Relaxed structures from a DFT study of the aqueous equilibrium [MoO2(H2O)4]²⁺ ⇌ [MoO2(OH)(H2O)3]⁺ + H⁺

They can include metastable forms and fragments. Learned potentials proposed many of the starting structures.

A dissolved species (8 H, 1 Mo and 6 O atoms, charge +2, singlet), relaxed in B3LYP-D4 in a continuum of water:
15
pbc="F F F"
Mo -0.487 0.732 -0.019
O 1.157 -0.285 -1.126
O -0.137 2.155 -0.833
O -1.877 1.057 0.86
O -0.38 -1.248 0.986
O 0.931 1.202 1.448
O -1.578 -0.226 -1.52
H 1.93 0.231 -1.415
H 1.446 -1.204 -0.996
H 0.424 -1.79 1.065
H -0.916 -1.404 1.783
H 1.172 0.538 2.121
H 1.74 1.68 1.184
H -1.103 -0.635 -2.268
H -2.323 -0.804 -1.27

A dissolved species (8 H, 1 Mo and 6 O atoms, charge +2, singlet), relaxed in B3LYP-D4 in a continuum of water:
15
pbc="F F F"
Mo 0.7 0.512 0.132
O -1.1 -0.258 1.186
O 1.11 1.343 1.529
O 1.819 0.998 -1.019
O -0.697 1.88 -0.619
O -0.126 -0.948 -1.336
O 1.667 -1.22 0.782
H -1.898 -0.6 0.746
H -1.384 0.17 2.013
H -0.73 2.029 -1.583
H -1.611 1.876 -0.277
H -0.906 -1.513 -1.204
H -0.059 -0.756 -2.287
H 1.573 -1.493 1.714
H 1.642 -2.019 0.222

A dissolved species (8 H, 1 Mo and 6 O atoms, charge +2, singlet), relaxed in B3LYP-D4 in a continuum of water:
15
pbc="F F F"
Mo 0.355 -0.732 0.325
O 0.891 1.372 -0.157
O 1.747 -0.862 1.25
O -0.308 -2.272 0.303
O -0.684 0.015 1.983
O 1.187 -0.994 -1.571
O -1.463 0.017 -0.726
H -0.212 0.587 2.618
H 1.619 -0.242 -2.019
H -1.775 0.937 -0.682
H 0.695 -1.512 -2.237
H 0.354 2 -0.669
H 1.436 1.885 0.465
H -1.592 0.357 1.877
H -2.25 -0.555 -0.759

A dissolved species (8 H, 1 Mo and 6 O atoms, charge +2, singlet), relaxed in B3LYP-D4 in a continuum of water:
15
pbc="F F F"
Mo 0.16 -0.683 -0.617
O -1.514 -1.504 0.314
O 1.178 -1.993 -0.384
O -0.445 -0.877 -2.169
O 0.747 -0.041 1.428
O -1.033 1.213 -0.274
O 1.608 0.685 -1.233
H -1.522 -1.563 1.289
H -2.405 -1.237 0.016
H 1.402 -0.505 1.976
H 0.463 0.762 1.895
H -1.657 1.229 0.473
H -0.545 2.055 -0.238
H 1.384 1.35 -1.913
H 2.179 1.108 -0.563

A dissolved species (10 H, 1 Mo and 7 O atoms, charge +2, singlet), relaxed in B3LYP-D4 in a continuum of water:
18
pbc="F F F"
Mo 0.884 0.171 -0.141
O 1.44 -1.52 1.055
O 1.552 1.433 0.739
O 0.435 1.119 -2.01
O -0.428 -0.143 1.857
O -1.064 1.582 -0.128
O 2.192 -0.373 -1.042
O -0.695 -1.239 -0.832
H 0.82 -1.814 1.747
H 1.849 -2.291 0.624
H 0.732 0.704 -2.84
H -0.439 1.53 -2.135
H -0.455 0.662 2.401
H -1.357 -0.385 1.699
H -1.044 2.209 0.615
H -1.908 1.106 -0.048
H -1.431 -0.887 -1.365
H -1.085 -1.863 -0.195

A dissolved species with 12 outer waters (32 H, 1 Mo and 18 O atoms, charge +2, singlet), relaxed in B3LYP-D4 in a continuum of water:
51
pbc="F F F"
Mo 1.18 0.999 -0.669
O -0.322 0.684 0.944
O 2.253 1.662 0.451
O 1.957 1.054 -2.17
O 0.118 2.717 -1.006
O -0.707 0.094 -1.75
O 1.514 -0.934 -0.352
H -0.915 -0.094 0.829
H 0.047 0.654 1.886
H -0.319 2.857 -1.941
H -0.475 3.063 -0.272
H -1.209 -0.54 -1.167
H -1.353 0.755 -2.051
H 1.381 -1.418 0.569
H 1.529 -1.644 -1.127
O 0.162 -1.185 -4.024
H -0.556 -1.649 -4.482
H -0.257 -0.764 -3.238
O -1.78 -1.49 0.145
H -1.322 -2.363 0.044
H -2.732 -1.665 0.096
O -0.239 -3.733 -0.156
H -0.597 -4.623 -0.013
H 0.406 -3.592 0.563
O 0.41 1.423 -5.062
H 0.351 0.475 -4.803
H 0.039 1.467 -5.956
O 0.47 0.656 3.424
H -0.172 -0.019 3.716
H 0.141 1.542 3.724
O -0.867 3.034 -3.308
H -1.813 2.823 -3.342
H -0.429 2.419 -3.96
O -1.073 -1.72 3.114
H -1.441 -2.443 3.646
H -1.637 -1.671 2.321
O 2.92 -0.606 3.314
H 2.129 -0.047 3.489
H 3.22 -0.906 4.186
O 1.468 -2.712 -2.112
H 1.015 -2.312 -2.893
H 0.797 -3.268 -1.657
O -0.337 3.226 3.82
H -0.74 3.382 2.939
H -1.04 3.423 4.458
O 1.316 -2.203 1.807
H 2 -1.773 2.381
H 0.466 -2.059 2.29
O -1.341 3.244 1.135
H -1.351 2.265 1.207
H -2.266 3.513 1.014

A dissolved species with 12 outer waters (32 H, 1 Mo and 18 O atoms, charge +2, singlet), relaxed in B3LYP-D4 in a continuum of water:
51
pbc="F F F"
Mo 1.286 1.062 0.736
O -0.307 -0.235 1.672
O 1.225 1.999 2.151
O 2.52 1.72 -0.217
O -0.218 1.904 -0.233
O 0.994 -0.584 -0.731
O 2.554 -0.367 1.552
H -0.823 -0.809 1.037
H -0.982 0.246 2.232
H -0.194 1.936 -1.289
H -1.232 1.932 0.12
H 0.101 -1.022 -0.738
H 1.247 -0.385 -1.675
H 2.183 -0.965 2.284
H 3.093 -0.926 0.909
O 4.263 0.337 -2.101
H 4.259 -0.437 -1.496
H 3.941 1.059 -1.532
O -0.484 2.884 4.242
H -0.157 2.652 5.125
H 0.242 2.647 3.631
O 3.991 -1.731 -0.18
H 4.807 -2.108 0.188
H 3.501 -2.488 -0.543
O -2.023 -4.254 -0.3
H -2.045 -4.645 0.588
H -1.373 -4.789 -0.784
O 1.796 0.067 -3.192
H 1.742 -0.601 -3.892
H 2.756 0.149 -2.95
O 1.327 -1.734 3.374
H 1.337 -2.697 3.257
H 0.498 -1.427 2.949
O -1.422 -1.587 -0.301
H -2.2 -1.097 -0.662
H -1.641 -2.55 -0.298
O -2.139 1.106 3.066
H -2.728 0.623 3.666
H -1.635 1.759 3.618
O -0.136 1.994 -2.731
H -0.991 1.657 -3.089
H 0.551 1.344 -3.007
O -2.605 1.078 -3.597
H -2.561 0.442 -4.33
H -3.158 1.803 -3.929
O -3.431 0.029 -1.195
H -3.218 0.378 -2.095
H -4.351 -0.274 -1.235
O -2.576 1.975 0.51
H -2.583 1.664 1.447
H -3.002 1.264 -0.031

A dissolved species with 12 outer waters (32 H, 1 Mo and 18 O atoms, charge +2, singlet), relaxed in B3LYP-D4 in a continuum of water:
51
pbc="F F F"
Mo 0.844 0.013 0.552
O -1.347 0.198 0.633
O 0.95 0.03 2.236
O 2.437 -0.072 -0.013
O 0.73 2.051 0.333
O 0.21 -0.11 -1.59
O 0.423 -1.984 0.438
H -1.833 0.761 -0.028
H -1.694 0.45 1.538
H 0.751 2.405 -0.625
H 0.05 2.548 0.914
H -0.685 -0.398 -1.906
H 0.892 -0.517 -2.199
H 0.312 -2.472 1.33
H 1.013 -2.51 -0.216
O -2.697 1.605 -1.231
H -2.699 0.839 -1.851
H -3.623 1.729 -0.97
O 2.199 -1.029 -3.079
H 2.684 -0.162 -3.102
H 1.992 -1.243 -4.001
O -2.098 0.921 3.062
H -1.743 0.176 3.62
H -3.053 0.949 3.225
O -1.064 -1.151 4.45
H -1.699 -1.618 5.014
H -0.689 -1.842 3.857
O 1.995 -3.12 -1.238
H 2.153 -2.433 -1.926
H 1.613 -3.877 -1.709
O 0.14 -3.043 2.753
H -0.274 -3.92 2.756
H 1.054 -3.167 3.131
O -1.631 3.786 -2.597
H -1.784 4.594 -2.084
H -2.089 3.071 -2.095
O 0.764 2.577 -2.182
H -0.022 3.139 -2.408
H 0.44 1.657 -2.282
O 2.651 -3.187 3.701
H 3.219 -3.792 3.197
H 2.724 -3.491 4.619
O 3.28 1.469 -2.967
H 3.673 1.82 -3.78
H 2.495 2.031 -2.799
O -0.89 3.194 1.968
H -1.6 3.71 1.556
H -1.341 2.455 2.437
O -2.219 -0.723 -2.602
H -2.685 -1.507 -2.267
H -2.228 -0.811 -3.569

A dissolved species with 12 outer waters (32 H, 1 Mo and 18 O atoms, charge +2, singlet), relaxed in B3LYP-D4 in a continuum of water:
51
pbc="F F F"
Mo 1.033 0.8 0.232
O -0.612 -0.385 1.112
O 1.138 1.698 1.667
O 2.218 1.424 -0.813
O -0.479 1.886 -0.555
O 0.485 -0.653 -1.37
O 2.13 -0.751 0.916
H -1.239 -0.838 0.493
H -1.163 0.041 1.834
H -0.636 1.908 -1.57
H -1.381 2.003 -0.038
H -0.444 -0.988 -1.373
H 0.708 -0.399 -2.309
H 1.951 -1.097 1.868
H 2.499 -1.501 0.295
O -2.068 -1.403 -0.891
H -2.402 -2.312 -0.923
H -2.851 -0.807 -0.983
O -0.817 1.996 -3.089
H -0.19 1.343 -3.486
H -1.702 1.702 -3.356
O 3.574 0.839 -3.176
H 3.228 1.209 -2.337
H 4.093 1.547 -3.588
O 4.803 -1.467 -2.281
H 4.415 -0.646 -2.666
H 5.012 -2.032 -3.041
O 0.471 0.808 4.25
H 0.788 1.241 5.058
H 0.808 1.347 3.507
O 1.7 -1.492 3.329
H 1.239 -0.729 3.758
H 1.077 -2.234 3.384
O -3.885 -0.862 4.145
H -4.766 -0.457 4.191
H -4.021 -1.68 3.641
O -4.117 0.414 -0.918
H -4.96 0.076 -0.574
H -4.34 0.816 -1.773
O -2.657 2.164 0.676
H -2.516 1.754 1.559
H -3.265 1.558 0.192
O 1.044 0.137 -3.858
H 0.961 -0.501 -4.583
H 1.997 0.396 -3.811
O 3.074 -2.574 -0.548
H 3.698 -2.185 -1.222
H 2.362 -2.986 -1.062
O -2.02 0.791 3.009
H -1.285 0.884 3.652
H -2.691 0.194 3.424

A dissolved species with 12 outer waters (34 H, 1 Mo and 19 O atoms, charge +2, singlet), relaxed in B3LYP-D4 in a continuum of water:
54
pbc="F F F"
Mo 1.634 -1.999 0.724
O 0.943 -1.681 2.601
O 3.061 -1.127 0.968
O 2.093 -3.623 0.811
O -0.443 -2.696 0.421
O 0.498 0.023 0.469
O -0.491 -1.858 -2.677
O 1.66 -1.774 -1.287
H 1.322 -0.878 3.156
H -0.012 -1.85 2.883
H -0.601 -3.39 -0.287
H -1.179 -2.047 0.409
H 0.514 0.38 -0.435
H -0.472 -0.049 0.719
H -1.227 -1.543 -2.127
H -0.366 -1.15 -3.366
H 0.78 -1.834 -1.817
H 2.192 -0.939 -1.631
O -1.323 1.634 -2.032
H -1.683 0.78 -1.74
H -2.07 2.096 -2.445
O -0.095 0.27 -4.282
H -0.497 0.894 -3.643
H -0.639 0.341 -5.081
O 2.934 0.235 -2.101
H 2.393 1.064 -1.959
H 3.731 0.347 -1.56
O 1.42 2.425 -1.874
H 1.457 3.022 -1.095
H 0.477 2.184 -1.956
O -3.796 1.514 0.839
H -4.315 1.563 0.021
H -3.079 2.175 0.725
O -1.53 -1.942 3.419
H -1.638 -1.63 4.332
H -1.904 -2.838 3.406
O -2.005 -0.545 1.053
H -2.044 -0.876 1.974
H -2.723 0.128 0.949
O -1.326 2.887 0.526
H -0.941 2.227 1.124
H -1.257 2.472 -0.362
O 2.159 1.861 1.804
H 1.894 2.754 1.499
H 1.586 1.254 1.29
O 1.895 0.248 3.917
H 1.985 0.993 3.263
H 1.27 0.557 4.591
O -0.698 -4.425 -1.551
H -0.691 -3.753 -2.261
H -1.547 -4.884 -1.639
O 1.187 4.075 0.405
H 0.223 3.888 0.481
H 1.282 5.039 0.429

A dissolved species with 12 outer waters (34 H, 1 Mo and 19 O atoms, charge +2, singlet), relaxed in B3LYP-D4 in a continuum of water:
54
pbc="F F F"
Mo 1.821 -1.261 0.153
O 0.96 -2.107 1.783
O 3.221 -0.729 0.951
O 2.284 -2.654 -0.677
O -0.212 -1.5 -0.585
O 0.753 0.61 1.093
O -0.228 0.999 -2.411
O 1.973 0.077 -1.364
H 0.983 -1.546 2.623
H -0.007 -2.541 1.745
H -0.403 -1.58 -1.564
H -0.929 -0.957 -0.171
H 0.908 1.487 0.672
H -0.224 0.496 1.083
H -0.839 1.172 -1.675
H -0.585 0.195 -2.854
H 1.108 0.426 -1.775
H 2.586 0.92 -1.172
O -1.981 2.648 0.136
H -2.324 2.927 -0.726
H -1.021 2.852 0.108
O -1.968 0.02 0.775
H -2.12 -0.13 1.736
H -2.138 0.972 0.565
O 3.316 2.126 -0.879
H 2.604 2.644 -0.447
H 3.982 1.942 -0.168
O 0.792 -0.37 3.72
H 1.409 -0.267 4.462
H 0.974 0.36 3.096
O -1.348 -3.058 1.943
H -1.694 -2.388 2.578
H -1.942 -2.962 1.158
O -0.886 -1.571 -3.143
H -0.319 -2.052 -3.766
H -1.753 -2.049 -3.125
O 5.002 1.459 1.155
H 4.57 0.591 1.273
H 5.914 1.254 0.895
O -3.252 -2.869 -2.757
H -4.04 -2.516 -3.202
H -3.241 -3.813 -2.982
O 0.839 3.187 0
H 0.756 3.482 -0.946
H 0.956 3.99 0.531
O 0.645 3.628 -2.659
H -0.047 4.232 -2.97
H 0.292 2.727 -2.824
O -1.958 -0.797 3.416
H -1.056 -0.575 3.736
H -2.559 -0.635 4.158
O -3.279 -2.424 0.054
H -3.035 -1.483 0.155
H -3.258 -2.592 -0.912

A dissolved species with 12 outer waters (34 H, 1 Mo and 19 O atoms, charge +2, singlet), relaxed in B3LYP-D4 in a continuum of water:
54
pbc="F F F"
Mo 0.64 -1.512 -2.136
O 0.615 -2.962 -0.727
O 2.051 -1.969 -2.942
O -0.612 -2.118 -3.094
O -1.212 -2.504 1.015
O 1.905 -0.514 -0.515
O -0.959 -0.577 -0.804
O 0.644 0.418 -2.788
H 1.498 -3.222 -0.221
H -0.119 -2.907 -0.02
H -2.177 -2.73 0.945
H -1.014 -2.174 1.922
H 1.943 0.454 -0.528
H 1.888 -0.784 0.452
H -0.772 0.362 -0.559
H -1.097 -1.115 0.023
H 0.322 1.126 -2.147
H 1.528 0.776 -3.239
O 2.025 -1.277 2.007
H 1.181 -1.229 2.515
H 2.701 -0.778 2.527
O -0.44 -1.134 3.23
H -0.602 -1.273 4.176
H -0.9 -0.298 2.986
O -1.725 1.044 2.038
H -2.195 0.475 1.406
H -0.985 1.404 1.519
O 3.904 0.105 3.445
H 4.687 -0.428 3.659
H 4.258 0.876 2.974
O -2.152 3.802 -0.87
H -2.804 3.668 -1.575
H -2.648 3.66 -0.024
O 2.61 -3.545 0.674
H 2.53 -2.77 1.29
H 3.465 -3.443 0.228
O -3.807 -2.953 0.465
H -4.454 -2.706 1.143
H -3.87 -2.247 -0.225
O -3.38 3.288 1.529
H -2.834 2.538 1.852
H -3.262 3.99 2.188
O -3.667 -1.018 -1.502
H -4.184 -0.219 -1.321
H -2.733 -0.754 -1.36
O 2.682 1.407 -3.833
H 2.609 2.315 -3.432
H 3.5 1.025 -3.476
O 2.061 3.769 -2.681
H 1.319 3.487 -2.121
H 2.699 4.163 -2.064
O -0.201 1.994 -0.861
H -0.926 2.684 -0.897
H 0.469 2.329 -0.246

A dissolved species with 12 outer waters (34 H, 1 Mo and 19 O atoms, charge +2, singlet), relaxed in B3LYP-D4 in a continuum of water:
54
pbc="F F F"
Mo 1.044 -0.48 -1.098
O 2.27 -1.684 0.157
O 2.572 0.18 -1.435
O 0.79 -1.399 -2.5
O -0.11 -2.315 -0.154
O 0.538 0.362 0.837
O -1.283 -0.19 -1.319
O 0.498 1.489 -1.728
H 3.058 -1.19 0.553
H 1.869 -2.212 0.907
H -0.848 -2.592 -0.75
H -0.556 -2.068 0.694
H 0.402 1.356 0.956
H -0.155 -0.109 1.378
H -1.712 0.09 -0.493
H -1.723 -1.051 -1.567
H -0.398 1.862 -1.477
H 1.168 2.192 -1.486
O -3.763 -0.547 0.992
H -4.12 -1.197 0.345
H -3.85 0.318 0.563
O 1.526 -3.063 2.314
H 0.587 -3.302 2.359
H 1.675 -2.509 3.096
O -1.638 2.825 -0.867
H -1.173 2.976 -0.012
H -2.438 2.326 -0.642
O -1.328 -1.146 1.961
H -2.245 -0.917 1.649
H -1.392 -1.378 2.899
O 0.221 2.942 1.124
H 0.327 3.332 2.026
H 0.946 3.297 0.561
O 4.282 -0.433 1.316
H 4.398 0.456 0.912
H 4.04 -0.263 2.24
O -4.758 -2.482 -0.794
H -5.473 -2.166 -1.371
H -5.126 -3.26 -0.345
O 4.347 1.901 -0.248
H 5.198 2.123 -0.655
H 3.908 1.282 -0.868
O -0.983 -2.912 -4.243
H -1.282 -2.374 -4.992
H -0.297 -2.371 -3.805
O 2.113 3.417 -0.806
H 2.259 4.224 -1.323
H 3.004 3.056 -0.587
O -2.215 -2.621 -1.814
H -2.052 -2.839 -2.759
H -3.17 -2.702 -1.599
O 0.495 4.043 3.617
H 0.908 3.443 4.258
H -0.355 4.281 4.02
